Relaxed surfaces of TiHfGe2Ni2 (P-4m2)

Miller indices refer to the conventional cell with roughly a = 4.0 Å, c = 5.7 Å. A slab's termination, or an adsorbate's site, needn't be the most stable one. Unless it was free, the lattice is the bulk crystal's, which may come from another functional.

A (101) slab (10 Ge, 5 Hf, 10 Ni and 5 Ti atoms), relaxed in r2SCAN with the first 10 atoms held:
30
Lattice="4.0478 0 0 0 7.0109 0 0 0 29.8725" pbc="T T F"
Ge 2.024 1.168 12.457
Ge 0 4.674 12.457
Ti 0 0 14.11
Hf 2.024 3.505 14.11
Ni 2.024 1.12 14.902
Ni 0 4.721 14.97
Ge 0 2.337 15.762
Ge 2.024 5.842 15.762
Hf 2.024 1.168 17.415
Ti 0 4.673 17.415
Hf 2.024 1.177 7.488
Ti 0 4.666 7.689
Ni 2.024 5.81 8.243
Ni 0 2.363 8.338
Ge 0 0.025 9.138
Ge 2.024 3.479 9.155
Ti 0 2.332 10.82
Hf 2.024 5.845 10.784
Ni 2.024 3.459 11.599
Ni 0 0.046 11.666
Ni 2.024 5.791 18.201
Ni 0 2.389 18.267
Ge 0 7.009 19.044
Ge 2.024 3.505 19.061
Ti 0 2.336 20.739
Hf 2.024 5.846 20.73
Ni 2.024 3.472 21.538
Ni 0 0.049 21.551
Ge 2.024 1.207 22.075
Ge 0 4.63 22.1

A (110) slab (10 Ge, 5 Hf, 10 Ni and 5 Ti atoms), relaxed in r2SCAN:
30
Lattice="5.7243 0 0 0 5.7245 0 0 0 29.3113" pbc="T T F"
Ni 4.37 1.511 7.737
Ge 2.838 2.856 8.884
Hf 2.782 5.639 8.92
Ge 5.722 5.701 8.885
Ti 0.075 2.938 9.025
Ni 1.377 1.401 10.39
Ni 4.347 4.314 10.392
Ge 0.002 2.86 11.807
Hf 2.862 2.857 11.788
Ge 2.858 5.717 11.785
Ti 5.723 5.722 11.803
Ni 4.351 1.429 13.222
Ni 1.374 4.288 13.223
Ti 0 2.857 14.656
Ge 2.862 2.859 14.656
Ge 0 5.72 14.656
Hf 2.862 5.722 14.656
Ni 1.374 1.429 16.09
Ni 4.35 4.288 16.089
Hf 2.862 2.857 17.523
Ge 5.722 2.86 17.504
Ti 0.001 5.722 17.508
Ge 2.866 5.717 17.526
Ni 4.347 1.401 18.922
Ni 1.377 4.314 18.919
Ti 5.65 2.938 20.287
Ge 2.886 2.856 20.427
Hf 2.943 5.639 20.391
Ge 0.002 5.701 20.426
Ni 1.355 1.511 21.574

A (001) slab (6 Ge, 3 Hf, 6 Ni and 3 Ti atoms), relaxed in r2SCAN with the first 9 atoms held:
18
Lattice="4.0478 0 0 0 4.0478 0 0 0 30.683" pbc="T T F"
Ge 0 0 11.734
Hf 2.024 2.024 11.734
Ni 2.024 0 13.224
Ti 0 0 14.597
Ge 2.024 2.024 14.597
Ni 0 2.024 15.969
Ge 0 0 17.459
Hf 2.024 2.024 17.459
Ni 2.024 0 18.949
Ni 2.024 0 7.629
Ge 2.024 2.024 8.793
Ti 0 0 8.947
Ni 0 2.024 10.264
Ti 0 0 20.299
Ge 2.024 2.024 20.326
Ni 0 2.024 21.665
Ge 0 0 23.173
Hf 2.024 2.024 23.168

A (100) slab (8 Ge, 4 Hf, 8 Ni and 4 Ti atoms), relaxed in r2SCAN with the first 12 atoms held:
24
Lattice="4.0478 0 0 0 5.7243 0 0 0 29.1674" pbc="T T F"
Ti 0 0 11.548
Ni 2.024 1.372 11.548
Ge 0 2.862 11.548
Ge 2.024 0 13.572
Hf 2.024 2.862 13.572
Ni 0 4.352 13.572
Ti 0 0 15.596
Ni 2.024 1.372 15.596
Ge 0 2.862 15.596
Ge 2.024 0 17.62
Hf 2.024 2.862 17.62
Ni 0 4.352 17.62
Ge 0 2.761 7.482
Ni 2.024 1.34 7.564
Ti 0 5.675 7.604
Hf 2.024 2.853 9.494
Ni 0 4.373 9.542
Ge 2.024 5.71 9.532
Ti 0 0.012 19.619
Ni 2.024 1.411 19.66
Ge 0 2.847 19.662
Ni 0 4.28 21.54
Ge 2.024 5.576 21.573
Hf 2.024 2.76 21.718

A (112) slab (12 Ge, 6 Hf, 12 Ni and 6 Ti atoms), relaxed in r2SCAN:
36
Lattice="5.7245 0 0 0 8.0955 0 0 0 25.2025" pbc="T T F"
Hf 2.953 2.041 7.51
Ge 0.095 2.047 7.562
Ge 0.115 6.045 7.603
Ti 2.857 6.05 7.634
Ni 1.489 8.059 7.608
Ni 1.427 4.072 7.672
Ni 4.249 6.027 9.516
Ge 2.857 0.023 9.558
Hf 5.704 0.009 9.556
Ni 4.232 2.061 9.61
Ge 2.841 4.024 9.563
Ti 5.689 4.034 9.578
Ni 1.407 0.043 11.628
Ti 2.824 2.021 11.593
Ge 5.695 2.023 11.594
Ni 1.413 4.003 11.556
Hf 2.834 6.073 11.58
Ge 5.703 6.072 11.591
Ge 2.832 0 13.608
Ti 5.686 0.003 13.61
Ni 4.27 1.981 13.574
Ge 2.84 4.047 13.612
Hf 5.696 4.046 13.623
Ni 4.275 6.116 13.647
Hf 2.841 2.015 15.647
Ge 5.719 2.001 15.645
Ti 2.826 6.085 15.624
Ge 5.704 6.095 15.64
Ni 1.369 8.058 15.593
Ni 1.387 4.091 15.687
Ni 4.289 6.047 17.53
Ni 4.351 2.06 17.594
Ge 2.977 4.074 17.6
Ti 5.719 4.069 17.569
Ge 2.957 8.072 17.641
Hf 0.09 8.078 17.693

A (201) slab (12 Ge, 6 Hf, 12 Ni and 6 Ti atoms), relaxed in r2SCAN with the first 14 atoms held:
36
Lattice="4.0478 0 0 0 12.1431 0 0 0 26.449" pbc="T T F"
Ge 2.024 4.722 11.316
Ti 0 10.794 11.316
Ni 2.024 12.088 11.774
Ge 0 1.349 12.27
Hf 2.024 7.421 12.27
Ni 0 8.825 12.767
Ti 0 4.048 13.224
Ge 2.024 10.119 13.224
Ni 2.024 5.341 13.682
Hf 2.024 0.674 14.179
Ge 0 6.746 14.179
Ni 0 2.079 14.675
Ge 2.024 3.373 15.133
Ti 0 9.444 15.133
Ti 0 0.038 7.748
Ni 2.024 1.265 8.043
Ge 0 2.629 8.445
Hf 2.024 8.738 8.444
Ni 0 10.133 8.946
Ti 0 5.363 9.447
Ge 2.024 11.413 9.426
Ni 2.024 6.673 9.816
Ge 0 8.068 10.333
Hf 2.024 2.028 10.372
Ni 0 3.449 10.88
Ni 2.024 10.752 15.594
Hf 2.024 6.088 16.116
Ge 0 12.095 16.07
Ni 0 7.464 16.598
Ge 2.024 8.721 16.948
Ti 0 2.661 17.052
Ni 2.024 3.965 17.525
Ge 0 5.229 17.753
Hf 2.024 11.284 17.989
Ni 0 0.648 18.322
Ge 2.024 1.824 18.637
